Relaxed surfaces of Sr3Ir8Si8KNa (I4mm)

Miller indices refer to the conventional cell with roughly a = 4.1 Å, c = 46.8 Å. A slab's termination, or an adsorbate's site, needn't be the most stable one. Unless it was free, the lattice is the bulk crystal's, which may come from another functional.

A (001) slab (8 Ir, 1 K, 1 Na, 8 Si and 3 Sr atoms), relaxed in r2SCAN with the first 11 atoms held:
21
Lattice="4.1244 0 0 0 4.1244 0 0 0 36.4563" pbc="T T F"
Sr 2.062 2.062 12.701
Si 0 0 14.106
Ir 2.062 0 15.314
Ir 0 2.062 15.314
Si 2.062 2.062 16.54
Sr 0 0 17.936
Si 2.062 2.062 19.328
Ir 2.062 0 20.554
Ir 0 2.062 20.554
Si 0 0 21.762
Sr 2.062 2.062 23.169
Na 0 0 7.757
Si 2.062 2.062 8.872
Ir 2.062 0 10.08
Ir 0 2.062 10.08
Si 0 0 11.287
Si 0 0 24.593
Ir 2.062 0 25.78
Ir 0 2.062 25.78
Si 2.062 2.062 26.979
K 0 0 28.709

A (101) slab (24 Ir, 3 K, 3 Na, 24 Si and 9 Sr atoms), relaxed in r2SCAN with the first 21 atoms held:
63
Lattice="4.1244 0 0 -2.0622 23.5898 0 0 0 27.5102" pbc="T T F"
Na 2.062 12.751 11.889
Ir 0 15.05 12.09
Si 2.062 16.245 12.195
Si 2.062 19.053 12.442
Ir 0 20.257 12.547
Sr 2.062 22.868 12.776
Ir 2.062 1.887 13.005
Si 0 3.09 13.111
Si 0 5.91 13.358
Ir 2.062 7.089 13.462
K 0 9.978 13.715
Si 0 13.651 14.038
Ir 2.062 14.869 14.145
Sr 0 17.473 14.373
Ir 2.062 20.076 14.602
Si 0 21.297 14.709
Si 2.062 0.485 14.952
Ir 0 1.706 15.06
Sr 2.062 4.312 15.288
Ir 0 6.909 15.516
Si 2.062 8.111 15.622
Na 2.062 14.063 7.085
Si 2.062 16.882 7.956
Ir 0 15.816 8.148
Si 2.062 19.594 8.196
Sr 2.062 23.259 8.39
Ir 0 20.611 8.594
Si 0 3.315 8.835
K 0 9.617 8.842
Ir 2.062 2.242 9.05
Si 0 6.094 9.067
Ir 2.062 7.091 9.451
Si 0 14.208 9.835
Ir 2.062 15.332 10.03
Sr 0 17.955 10.21
Ir 2.062 20.527 10.536
Si 0 21.719 10.638
Si 2.062 0.79 10.869
Ir 0 1.983 10.976
Sr 2.062 4.589 11.086
Ir 0 7.18 11.386
Si 2.062 8.334 11.424
Na 2.062 12.493 16.158
Ir 0 14.8 16.18
Si 2.062 15.978 16.253
Si 2.062 18.61 16.486
Ir 0 19.81 16.6
Ir 2.062 1.61 17.071
Sr 2.062 22.475 17.117
Si 0 2.815 17.17
Si 0 5.438 17.382
Ir 2.062 6.596 17.534
Ir 2.062 14.609 18.122
K 0 9.404 18.32
Ir 2.062 19.701 18.54
Si 0 13.95 18.59
Sr 0 17.156 18.863
Ir 0 1.362 18.992
Si 0 20.604 18.977
Si 2.062 0.393 19.265
Ir 0 6.405 19.475
Sr 2.062 3.744 19.777
Si 2.062 6.898 20.097

A (118) slab (32 Ir, 4 K, 4 Na, 32 Si and 12 Sr atoms), relaxed in r2SCAN with the first 37 atoms held:
84
Lattice="5.8328 0 0 2.9164 26.2357 0 0 0 25.7892" pbc="T T F"
Si 2.916 15.908 10.973
K 2.916 3.136 11.145
Si 2.916 9.906 11.25
Ir 4.375 26.126 11.162
Ir 7.291 26.126 11.162
Sr 5.833 23.142 11.309
Ir 4.375 20.152 11.452
Ir 7.291 20.152 11.452
Sr 5.833 17.158 11.594
Ir 4.375 14.161 11.734
Ir 7.291 14.161 11.734
Sr 5.833 11.172 11.878
Si 2.916 24.417 11.942
Ir 1.458 8.183 12.022
Ir 4.375 8.183 12.022
Si 2.916 18.405 12.213
Na 5.833 5.468 12.303
Si 2.916 12.431 12.503
Si 2.916 6.439 12.785
Si 2.916 0.323 13.004
Si 5.833 20.585 13.295
Si 5.833 14.611 13.585
K 5.833 1.839 13.757
Ir 4.375 24.829 13.774
Ir 7.291 24.829 13.774
Si 5.833 8.609 13.862
Sr 2.916 21.846 13.921
Ir 4.375 18.855 14.064
Ir 7.291 18.855 14.064
Sr 2.916 15.861 14.206
Ir 1.458 12.865 14.347
Ir 4.375 12.865 14.347
Sr 2.916 9.875 14.491
Ir 1.458 6.886 14.635
Ir 4.375 6.886 14.635
Si 5.833 23.12 14.554
Si 5.833 17.108 14.825
K 5.833 4.029 7.182
Si 2.916 2.609 7.734
Sr 2.916 24.584 8.144
Si 5.833 23.283 8.22
Si 5.833 17.18 8.402
Ir 1.41 1.153 8.639
Ir 4.423 1.153 8.639
Sr 2.916 18.606 8.634
Si 5.833 11.346 8.75
Sr 2.916 12.66 8.845
Ir 4.381 21.652 8.999
Ir 7.284 21.652 8.999
Ir 4.382 15.593 9.228
Ir 7.284 15.593 9.228
Si 5.833 25.702 9.282
Na 2.916 7.032 9.418
Ir 1.445 9.707 9.506
Ir 4.388 9.707 9.506
Si 5.833 19.862 9.562
Si 5.833 13.808 9.835
Si 5.833 7.958 10.116
Si 5.833 1.666 10.414
Si 2.916 21.97 10.754
Na 2.916 4.132 15.014
Si 5.833 11.05 15.04
Si 5.833 5.156 15.441
Si 2.916 25.041 15.66
Si 2.916 19.206 15.965
Si 2.916 13.157 16.237
Ir 4.361 23.304 16.293
Ir 7.305 23.304 16.293
Si 2.916 7.316 16.526
Ir 4.369 17.421 16.572
Ir 7.296 17.421 16.572
Ir 1.461 11.367 16.799
Ir 4.371 11.367 16.799
Sr 5.833 20.37 16.935
K 2.916 0.156 17.03
Si 2.916 21.679 17.067
Ir 1.472 5.586 17.175
Ir 4.36 5.586 17.175
Sr 5.833 14.415 17.16
Si 2.916 15.833 17.396
Sr 5.833 8.393 17.561
Si 2.916 9.74 17.578
Si 2.916 4.063 18.091
Na 5.833 4.327 19.337

A (107) slab (24 Ir, 3 K, 3 Na, 24 Si and 9 Sr atoms), relaxed in r2SCAN with the first 29 atoms held:
63
Lattice="4.1244 0 0 -2.0622 27.5791 0 0 0 28.558" pbc="T T F"
Ir 2.062 11.176 11.934
Ir 0 23.333 12.142
Si 2.062 15.68 12.281
Na 2.062 8.131 12.484
Si 2.062 24.362 12.774
K 0 4.834 12.879
Ir 0 16.71 12.913
Ir 0 1.284 13.118
Sr 0 13.403 13.302
Si 0 21.209 13.257
Si 2.062 2.311 13.749
Ir 0 10.097 13.692
Ir 2.062 22.254 13.899
Si 2.062 11.12 14.32
Sr 2.062 18.943 14.285
Si 2.062 26.774 14.255
Ir 2.062 15.63 14.67
Si 0 7.976 14.809
Ir 2.062 0.204 14.875
Si 0 16.675 15.312
Sr 0 24.482 15.268
Ir 2.062 9.018 15.449
Ir 0 21.175 15.656
Si 2.062 13.522 15.795
Na 2.062 5.973 15.998
Si 2.062 22.203 16.288
K 0 2.675 16.393
Ir 0 14.551 16.428
Ir 2.062 26.704 16.632
Si 0 13.024 7.767
Ir 2.062 13.233 8.552
Si 2.062 18.557 8.749
Na 2.062 10.394 8.908
Sr 0 15.706 9.458
Ir 0 18.769 9.532
Si 0 24.085 9.673
Ir 0 12.355 10.25
Sr 2.062 21.236 10.43
Ir 2.062 24.302 10.457
Si 0 2.187 10.653
Si 2.062 13.332 10.877
Ir 2.062 17.845 11.22
Si 0 10.207 11.287
Ir 2.062 2.2 11.436
Sr 0 26.749 11.401
Si 0 18.838 11.865
Si 0 19.042 16.701
Ir 0 8.036 17.129
Sr 0 11.116 17.147
Si 2.062 0.09 17.282
Ir 2.062 20.035 17.346
Si 2.062 24.555 17.689
Si 2.062 8.166 17.926
Ir 2.062 13.571 18.11
Sr 2.062 16.639 18.139
Ir 0 25.518 18.319
Si 0 13.784 18.893
Ir 0 19.105 19.034
Sr 0 22.16 19.102
Si 2.062 19.317 19.817
Ir 2.062 24.623 20.011
K 0 0.201 20.08
Si 0 24.823 20.801

A (107) slab (40 Ir, 5 K, 5 Na, 40 Si and 15 Sr atoms), relaxed in r2SCAN with the first 29 atoms held:
105
Lattice="4.1244 0 0 -2.0622 27.5791 0 0 0 35.5866" pbc="T T F"
Ir 2.062 9.018 15.449
Ir 0 21.175 15.656
Si 2.062 13.522 15.795
Na 2.062 5.973 15.998
Si 2.062 22.203 16.288
K 0 2.675 16.393
Ir 0 14.551 16.428
Ir 2.062 26.704 16.632
Sr 0 11.245 16.817
Si 0 19.05 16.771
Ir 0 7.938 17.206
Si 2.062 0.153 17.264
Ir 2.062 20.095 17.413
Si 2.062 8.961 17.834
Sr 2.062 16.785 17.8
Si 2.062 24.616 17.77
Ir 2.062 13.472 18.185
Si 0 5.817 18.323
Ir 0 25.625 18.39
Si 0 14.516 18.826
Sr 0 22.323 18.782
Ir 2.062 6.859 18.963
Ir 0 19.016 19.17
Si 2.062 11.363 19.31
Na 2.062 3.814 19.513
Si 2.062 20.045 19.802
K 0 0.516 19.907
Ir 0 12.392 19.942
Ir 2.062 24.545 20.147
Si 0 13.104 7.777
Ir 2.062 13.294 8.562
Si 2.062 18.637 8.745
Na 2.062 10.482 8.954
Sr 0 15.782 9.446
Ir 0 18.817 9.532
Si 0 24.12 9.727
Ir 0 12.451 10.276
Sr 2.062 21.286 10.456
Ir 2.062 24.322 10.512
Si 0 2.107 10.679
Si 2.062 13.44 10.89
Ir 2.062 17.902 11.223
Si 0 10.336 11.324
Sr 0 26.749 11.42
Ir 2.062 2.16 11.463
Si 0 18.888 11.869
Ir 2.062 11.304 12.002
Ir 0 23.418 12.221
Si 2.062 15.737 12.252
Na 2.062 8.302 12.435
K 0 4.764 12.531
Si 2.062 24.403 12.85
Ir 0 16.738 12.92
Ir 0 1.282 13.159
Si 0 21.249 13.236
Sr 0 13.473 13.322
Ir 0 10.146 13.721
Si 2.062 2.241 13.798
Ir 2.062 22.263 13.913
Si 2.062 26.733 14.226
Sr 2.062 18.97 14.293
Si 2.062 11.156 14.367
Ir 2.062 15.641 14.675
Si 0 7.993 14.795
Ir 2.062 0.144 14.874
Si 0 16.674 15.304
Sr 0 24.475 15.282
Sr 0 9.089 20.314
Si 0 16.892 20.293
Ir 0 5.852 20.715
Si 0 25.556 20.796
Ir 2.062 17.924 20.923
Si 2.062 22.427 21.249
Sr 2.062 14.591 21.303
Si 2.062 6.844 21.381
Ir 2.062 11.296 21.685
Si 0 3.751 21.782
Ir 0 23.422 21.895
Sr 0 20.096 22.274
Ir 2.062 4.711 22.433
Si 0 12.306 22.363
Si 2.062 9.147 22.737
Ir 0 16.82 22.677
Na 2.062 1.646 22.983
Si 2.062 17.822 23.345
Ir 0 10.13 23.373
K 2.062 25.798 23.532
Ir 2.062 22.258 23.613
Si 0 14.665 23.724
Ir 0 3.698 24.106
Sr 0 6.749 24.175
Si 0 23.217 24.29
Ir 2.062 15.651 24.37
Si 2.062 20.119 24.706
Si 2.062 3.769 24.903
Ir 2.062 9.208 25.073
Sr 2.062 12.252 25.14
Ir 0 21.09 25.328
Si 0 9.402 25.857
Ir 0 14.724 26.059
Sr 0 17.757 26.134
Si 2.062 14.904 26.846
Ir 2.062 20.235 27.035
K 2.062 23.355 27.099
Si 0 20.408 27.825

A (103) slab (24 Ir, 3 K, 3 Na, 24 Si and 9 Sr atoms), relaxed in r2SCAN with the first 27 atoms held:
63
Lattice="4.1244 0 0 -2.0622 24.3002 0 0 0 28.8095" pbc="T T F"
Sr 2.062 1.385 12.082
Ir 0 17.564 12.076
Si 0 10.802 12.428
Ir 0 3.907 12.745
Ir 2.062 11.985 12.74
Sr 2.062 20.099 12.743
Si 2.062 5.073 13.053
Sr 0 14.512 13.405
Ir 0 22.632 13.41
Si 2.062 23.799 13.717
Na 2.062 9.228 14.146
Ir 2.062 17.039 14.07
Si 0 2.237 14.438
Si 0 18.225 14.382
Ir 2.062 3.382 14.74
Ir 0 11.459 14.734
Si 2.062 12.62 15.039
Si 0 20.921 15.092
Ir 2.062 22.107 15.404
K 0 6.186 15.478
Si 2.062 15.346 15.757
Sr 2.062 0.335 16.07
Ir 0 16.514 16.065
Si 0 9.752 16.417
Ir 0 2.857 16.734
Ir 2.062 10.934 16.728
Sr 2.062 19.049 16.732
Si 2.062 18.419 7.537
Si 0 12.641 8.221
Ir 0 18.775 8.244
Sr 2.062 21.472 8.45
Ir 2.062 13.064 8.908
Sr 0 15.73 9.018
Si 0 0.539 9.627
Ir 0 23.741 9.633
Na 2.062 10.484 10.051
Ir 2.062 18.222 10.112
Si 0 3.222 10.326
Si 0 19.353 10.489
K 0 6.716 10.666
Ir 0 12.628 10.8
Ir 2.062 4.163 10.873
Si 2.062 13.754 11.115
Si 0 21.933 11.122
Ir 2.062 23.099 11.445
Si 2.062 16.424 11.728
Si 2.062 3.922 17.134
Ir 0 21.633 17.36
Si 2.062 22.795 17.686
Sr 0 13.597 17.787
Ir 2.062 16.189 17.942
Si 0 1.034 18.323
Na 2.062 8.27 18.297
Si 0 17.117 18.497
Ir 0 10.622 18.6
Ir 2.062 2.114 18.707
Si 0 19.902 19.193
Ir 2.062 20.977 19.167
Si 2.062 10.987 19.322
K 0 4.649 19.913
Sr 0 23.166 20.398
Ir 0 1.543 20.574
Si 2.062 1.892 21.288

A (103) slab (40 Ir, 5 K, 5 Na, 40 Si and 15 Sr atoms), relaxed in r2SCAN with the first 27 atoms held:
105
Lattice="4.1244 0 0 -2.0622 24.3002 0 0 0 36.7865" pbc="T T F"
Sr 2.062 0.335 16.07
Ir 0 16.514 16.065
Si 0 9.752 16.417
Ir 0 2.857 16.734
Ir 2.062 10.934 16.728
Sr 2.062 19.049 16.732
Si 2.062 4.023 17.041
Sr 0 13.462 17.393
Ir 0 21.582 17.399
Si 2.062 22.749 17.706
Na 2.062 8.178 18.135
Ir 2.062 15.989 18.059
Si 0 1.187 18.427
Si 0 17.175 18.371
Ir 2.062 2.332 18.728
Ir 0 10.409 18.722
Si 2.062 11.57 19.028
Si 0 19.871 19.081
Ir 2.062 21.057 19.393
K 0 5.136 19.466
Si 2.062 14.296 19.745
Ir 0 15.464 20.053
Sr 0 23.586 20.059
Si 0 8.702 20.405
Ir 0 1.807 20.722
Ir 2.062 9.884 20.717
Sr 2.062 17.999 20.72
Si 2.062 18.456 7.552
Si 0 12.758 8.178
Ir 0 18.839 8.255
Sr 2.062 21.495 8.419
Ir 2.062 13.158 8.876
Sr 0 15.814 8.986
Si 0 0.452 9.562
Ir 0 23.665 9.626
Na 2.062 10.585 10.04
Ir 2.062 18.267 10.119
Si 0 3.05 10.217
K 0 6.473 10.393
Si 0 19.389 10.508
Ir 2.062 3.975 10.75
Ir 0 12.78 10.764
Si 2.062 13.897 11.081
Si 0 21.904 11.161
Ir 2.062 23.055 11.467
Si 2.062 16.458 11.713
Sr 2.062 1.282 12.003
Ir 0 17.592 12.081
Si 0 11.023 12.357
Ir 0 3.754 12.685
Ir 2.062 12.139 12.748
Sr 2.062 20.092 12.79
Si 2.062 4.882 12.889
Sr 0 14.581 13.408
Ir 0 22.622 13.457
Si 2.062 23.783 13.735
Na 2.062 9.308 13.971
Ir 2.062 17.045 14.075
Si 0 2.187 14.445
Si 0 18.21 14.381
Ir 2.062 3.335 14.727
Ir 0 11.486 14.729
Si 2.062 12.645 15.062
Si 0 20.917 15.111
K 0 6.16 15.293
Ir 2.062 22.098 15.427
Si 2.062 15.347 15.762
Si 2.062 2.946 21.059
Sr 0 12.413 21.363
Ir 0 20.511 21.374
Si 2.062 21.678 21.682
Ir 2.062 14.92 22.033
Na 2.062 7.168 22.188
Si 0 0.119 22.41
Si 0 16.088 22.366
Ir 0 9.45 22.697
Ir 2.062 1.243 22.752
Si 2.062 10.598 23.039
Si 0 18.79 23.063
Ir 2.062 19.962 23.338
K 0 3.979 23.623
Si 2.062 13.188 23.703
Ir 0 14.339 23.979
Sr 0 22.467 24.003
Si 0 7.809 24.397
Ir 0 0.602 24.729
Ir 2.062 8.924 24.702
Sr 2.062 16.882 24.818
Si 2.062 1.687 25.152
Ir 0 19.485 25.328
Si 2.062 20.628 25.64
Sr 0 11.514 25.826
Ir 2.062 14.032 25.884
Na 2.062 6.229 26.298
Si 2.062 23.09 26.311
Si 0 14.906 26.466
Ir 0 8.57 26.602
Ir 0 24.177 26.698
Ir 2.062 18.831 27.145
Si 0 17.777 27.218
Si 2.062 8.89 27.338
K 0 2.427 27.921
Sr 0 20.967 28.41
Ir 2.062 23.613 28.563
Si 0 23.993 29.274

A (100) slab (40 Ir, 5 K, 5 Na, 40 Si and 15 Sr atoms), relaxed in r2SCAN with the first 21 atoms held:
105
Lattice="4.1244 0 0 0 46.999 0 0 0 23.8088" pbc="T T F"
Sr 0 -0.001 11.904
Ir 2.062 2.618 11.904
Si 0 3.825 11.904
Si 0 6.656 11.904
Ir 2.062 7.84 11.904
K 0 10.74 11.904
Si 0 14.427 11.904
Ir 2.062 15.65 11.904
Sr 0 18.264 11.904
Ir 2.062 20.877 11.904
Si 0 22.103 11.904
Si 0 24.891 11.904
Ir 2.062 26.117 11.904
Sr 0 28.732 11.904
Ir 2.062 31.34 11.904
Si 0 32.546 11.904
Na 0 36.843 11.904
Ir 2.062 39.15 11.904
Si 0 40.35 11.904
Si 0 43.169 11.904
Ir 2.062 44.377 11.904
K 0 9.735 6.853
Na 0 37.76 6.898
Si 0 15.151 7.392
Sr 0 18.369 7.383
Sr 0 28.6 7.385
Si 0 31.802 7.369
Sr 0 0.002 7.487
Si 0 3.671 7.615
Si 0 6.416 7.61
Si 0 21.768 7.565
Si 0 25.221 7.569
Si 0 40.603 7.636
Si 0 43.329 7.622
Ir 2.062 2.621 7.931
Ir 2.062 7.445 7.907
Ir 2.062 15.789 7.912
Ir 2.062 31.213 7.931
Ir 2.062 39.551 7.917
Ir 2.062 44.376 7.935
Ir 2.062 20.858 7.954
Ir 2.062 26.134 7.954
K 2.062 34.085 9.485
Na 2.062 13.469 9.612
Sr 2.062 23.496 9.59
Si 2.062 8.884 9.741
Si 2.062 38.091 9.737
Sr 2.062 5.134 9.772
Ir 0 7.738 9.815
Ir 0 39.237 9.825
Sr 2.062 41.868 9.785
Si 2.062 1.343 9.872
Ir 0 2.533 9.868
Ir 0 15.778 9.865
Si 2.062 16.955 9.911
Si 2.062 19.591 9.904
Ir 0 20.795 9.884
Ir 0 26.199 9.886
Si 2.062 27.404 9.905
Si 2.062 30.038 9.919
Ir 0 31.206 9.868
Ir 0 44.468 9.87
Si 2.062 45.658 9.874
Si 2.062 1.343 13.936
Ir 0 2.533 13.94
Ir 0 15.778 13.944
Si 2.062 16.955 13.898
Si 2.062 19.591 13.904
Ir 0 20.795 13.925
Ir 0 26.199 13.923
Si 2.062 27.404 13.904
Si 2.062 30.038 13.89
Ir 0 31.206 13.941
Ir 0 44.468 13.938
Si 2.062 45.658 13.935
Sr 2.062 5.134 14.037
Ir 0 7.738 13.994
Ir 0 39.237 13.983
Sr 2.062 41.868 14.024
Si 2.062 8.884 14.067
Si 2.062 38.091 14.072
Na 2.062 13.469 14.197
Sr 2.062 23.496 14.219
K 2.062 34.085 14.324
Ir 2.062 2.621 15.878
Ir 2.062 7.445 15.902
Ir 2.062 15.789 15.896
Ir 2.062 20.858 15.855
Ir 2.062 26.134 15.855
Ir 2.062 31.213 15.878
Ir 2.062 39.551 15.891
Ir 2.062 44.376 15.874
Si 0 3.671 16.194
Si 0 6.416 16.199
Si 0 21.768 16.244
Si 0 25.221 16.24
Si 0 40.603 16.173
Si 0 43.329 16.186
Sr 0 0.002 16.322
Si 0 15.151 16.417
Sr 0 18.369 16.426
Sr 0 28.6 16.424
Si 0 31.802 16.439
Na 0 37.76 16.911
K 0 9.735 16.955

A (118) slab (32 Ir, 4 K, 4 Na, 32 Si and 12 Sr atoms), relaxed in r2SCAN with the first 38 atoms held:
84
Lattice="5.8328 0 0 2.9164 26.2357 0 0 0 25.7183" pbc="T T F"
Ir 1.458 6.374 10.871
Ir 4.375 6.374 10.871
K 5.833 9.62 10.855
Sr 5.833 3.39 11.018
Si 5.833 16.39 10.959
Ir 1.458 0.4 11.161
Ir 4.375 0.4 11.161
Sr 2.916 23.642 11.303
Ir 4.375 20.645 11.444
Ir 7.291 20.645 11.444
Sr 2.916 17.656 11.588
Si 2.916 4.665 11.651
Ir 4.375 14.666 11.732
Ir 7.291 14.666 11.732
Si 5.833 24.889 11.922
Na 2.916 11.952 12.012
Si 5.833 18.915 12.213
Si 5.833 12.923 12.494
Si 5.833 6.806 12.714
Si 5.833 0.833 13.004
Si 2.916 21.095 13.295
Ir 1.458 5.078 13.484
Ir 4.375 5.078 13.484
K 2.916 8.323 13.467
Sr 2.916 2.094 13.63
Si 2.916 15.093 13.571
Ir 4.375 25.339 13.774
Ir 7.291 25.339 13.774
Sr 5.833 22.345 13.915
Ir 4.375 19.348 14.056
Ir 7.291 19.348 14.056
Sr 5.833 16.359 14.2
Si 5.833 3.369 14.263
Ir 4.375 13.37 14.344
Ir 7.291 13.37 14.344
Si 2.916 23.592 14.535
Na 5.833 10.655 14.624
Si 2.916 17.618 14.825
K 2.916 8.805 5.802
Si 5.833 3.506 7.9
Sr 2.916 4.942 8.003
Si 2.916 23.679 8.125
Sr 5.833 25.098 8.349
Ir 1.315 7.596 8.358
Ir 4.518 7.596 8.358
Si 2.916 17.857 8.45
Sr 5.833 19.155 8.573
Ir 1.458 1.894 8.705
Ir 4.374 1.894 8.705
Si 5.833 5.831 9.024
Ir 4.381 22.107 8.969
Ir 7.285 22.107 8.969
Na 5.833 13.598 9.098
Ir 4.356 16.218 9.216
Ir 7.309 16.218 9.216
Si 5.833 0.108 9.272
Si 2.916 20.318 9.549
Si 2.916 14.472 9.828
Si 2.916 8.049 9.943
Si 2.916 2.214 10.471
Si 5.833 22.448 10.743
Si 2.916 11.628 15.132
Si 2.916 5.395 15.348
Si 5.833 25.672 15.662
Si 5.833 19.67 15.959
Ir 1.471 3.635 16.103
Ir 4.361 3.635 16.103
Si 5.833 13.8 16.235
Ir 4.394 23.879 16.269
Ir 7.272 23.879 16.269
K 5.833 7.047 16.47
Ir 4.393 17.881 16.551
Ir 7.273 17.881 16.551
Sr 5.833 0.529 16.687
Si 2.916 1.945 16.871
Ir 1.447 12.066 16.867
Ir 4.386 12.066 16.867
Sr 2.916 20.906 16.894
Si 5.833 22.274 17.094
Sr 2.916 14.89 17.253
Si 5.833 16.232 17.304
Si 5.833 10.533 17.747
Si 5.833 3.951 17.83
Na 2.916 10.78 19.027

A (116) slab (32 Ir, 4 K, 4 Na, 32 Si and 12 Sr atoms), relaxed in r2SCAN with the first 29 atoms held:
84
Lattice="5.8328 0 0 0 25.0754 0 0 0 27.4658" pbc="T T F"
Sr 0 24.892 11.916
Na 2.916 8.434 12.012
Si 2.916 17.661 12.336
Si 2.916 1.15 12.412
Si 0 9.45 12.391
Ir 1.458 21.932 12.37
Ir 4.375 21.932 12.37
Sr 0 18.969 12.823
Si 0 3.39 13.246
Si 2.916 11.721 13.236
Ir 1.458 16.004 13.275
Ir 4.375 16.004 13.275
Si 2.916 20.274 13.308
Sr 0 13.046 13.729
K 2.916 4.977 13.837
Ir 1.458 1.751 14.192
Ir 4.375 1.751 14.192
Ir 1.458 10.088 14.184
Ir 4.375 10.088 14.184
Si 2.916 14.363 14.22
Si 0 22.555 14.158
Sr 2.916 23.874 14.649
Na 0 7.417 14.745
Si 0 0.133 15.145
Si 2.916 8.433 15.124
Si 0 16.644 15.069
Ir 1.458 20.914 15.103
Ir 4.375 20.914 15.103
Sr 2.916 17.952 15.556
K 2.916 6.111 6.777
Si 0 4.881 7.57
Sr 2.916 0.85 8.547
Ir 1.496 3.632 8.764
Ir 4.337 3.632 8.764
Si 0 24.665 8.829
Na 0 10.105 8.987
Si 0 2.055 9.629
Si 0 18.651 9.641
Si 2.916 10.513 9.735
Sr 2.916 20.063 9.75
Ir 1.458 23.137 9.775
Ir 4.375 23.137 9.775
Si 2.916 4.35 10.464
Si 0 21.422 10.525
Si 0 12.79 10.589
Sr 2.916 14.205 10.593
Ir 1.445 17.157 10.638
Ir 4.388 17.157 10.638
K 0 6.021 10.744
Ir 1.456 11.136 11.426
Ir 4.377 11.136 11.426
Si 0 15.449 11.438
Ir 1.446 2.71 11.451
Ir 4.387 2.71 11.451
Si 2.916 23.661 11.488
Si 0 10.725 15.964
Ir 1.454 14.998 16.005
Ir 4.378 14.998 16.005
Si 0 19.191 15.986
Si 2.916 2.177 16.052
Sr 2.916 12.04 16.401
Ir 1.479 0.493 16.854
Ir 4.354 0.493 16.854
Ir 1.464 9.131 16.9
Ir 4.369 9.131 16.9
Si 0 13.276 16.876
Si 2.916 21.44 16.954
K 0 3.377 17.626
Na 2.916 6.454 17.709
Ir 1.454 19.719 17.712
Ir 4.379 19.719 17.712
Si 2.916 15.513 17.849
Sr 0 22.709 17.797
Si 2.916 24.039 17.81
Si 0 7.514 17.929
Ir 1.461 13.785 18.589
Ir 4.371 13.785 18.589
Si 2.916 9.829 18.718
Sr 0 16.818 18.654
Si 2.916 18.234 18.703
Ir 1.472 8.235 19.531
Ir 4.361 8.235 19.531
Si 2.916 12.261 19.537
Sr 0 10.94 19.65

A (114) slab (32 Ir, 4 K, 4 Na, 32 Si and 12 Sr atoms), relaxed in r2SCAN with the first 34 atoms held:
84
Lattice="5.8328 0 0 2.9164 24.2125 0 0 0 28.8219" pbc="T T F"
Sr 5.833 2.971 12.208
Si 2.916 14.949 12.176
Sr 5.833 16.321 12.516
Si 2.916 4.353 12.55
Si 2.916 17.685 12.855
Ir 1.458 0.082 12.993
Ir 4.375 0.082 12.993
Si 5.833 6.672 13.126
Ir 4.375 13.433 13.302
Ir 7.291 13.433 13.302
Si 5.833 20.047 13.441
K 2.916 8.316 13.534
Sr 2.916 21.402 13.777
Si 5.833 22.753 14.113
Na 5.833 10.843 14.161
Ir 1.458 5.151 14.251
Ir 4.375 5.151 14.251
Si 2.916 11.895 14.422
Ir 4.375 18.506 14.561
Ir 7.291 18.506 14.561
Si 5.833 0.902 14.699
Sr 2.916 2.269 15.038
Si 5.833 14.246 15.006
Sr 2.916 15.618 15.347
Si 5.833 3.65 15.381
Si 5.833 16.983 15.685
Ir 4.375 23.592 15.823
Ir 7.291 23.592 15.823
Si 2.916 5.97 15.957
Ir 4.375 12.73 16.132
Ir 7.291 12.73 16.132
Si 2.916 19.344 16.272
K 5.833 7.614 16.365
Sr 5.833 20.699 16.608
Si 5.833 21.508 7.887
Sr 2.916 22.861 7.876
Si 5.833 24.053 8.525
Ir 4.38 20.097 9.014
Ir 7.286 20.097 9.014
K 5.833 8.191 9.333
Sr 2.916 17.126 9.29
Si 5.833 15.791 9.395
Si 5.833 18.457 9.949
Ir 1.451 0.551 10.18
Ir 4.381 0.551 10.18
Si 2.916 7.036 10.322
Ir 4.389 14.375 10.515
Ir 7.276 14.375 10.515
Si 2.916 20.773 10.671
Na 2.916 11.756 10.997
Sr 5.833 22.089 10.984
Si 2.916 23.363 11.312
Ir 1.39 5.81 11.493
Ir 4.442 5.81 11.493
Si 5.833 12.807 11.492
Ir 4.381 19.183 11.732
Ir 7.285 19.183 11.732
Si 2.916 1.553 11.773
Ir 1.46 4.445 17.093
Ir 4.373 4.445 17.093
Na 2.916 10.151 17.136
Si 2.916 22.131 17.059
Si 5.833 11.239 17.32
Ir 4.351 17.68 17.28
Ir 7.314 17.68 17.28
Si 2.916 0.29 17.502
Sr 5.833 1.554 17.822
Si 2.916 13.601 17.872
Si 2.916 2.848 18.145
Si 2.916 16.247 18.391
Sr 5.833 14.913 18.618
Ir 4.382 23.107 18.642
Ir 7.283 23.107 18.642
Si 5.833 5.051 18.874
Ir 1.471 12.072 18.904
Ir 4.362 12.072 18.904
Ir 1.459 3.476 19.821
Ir 4.374 3.476 19.821
K 2.916 6.644 19.911
Si 2.916 10.798 20.14
Si 2.916 23.78 20.302
Sr 2.916 0.748 20.942
Si 5.833 2.077 20.942
Na 5.833 11.373 21.305
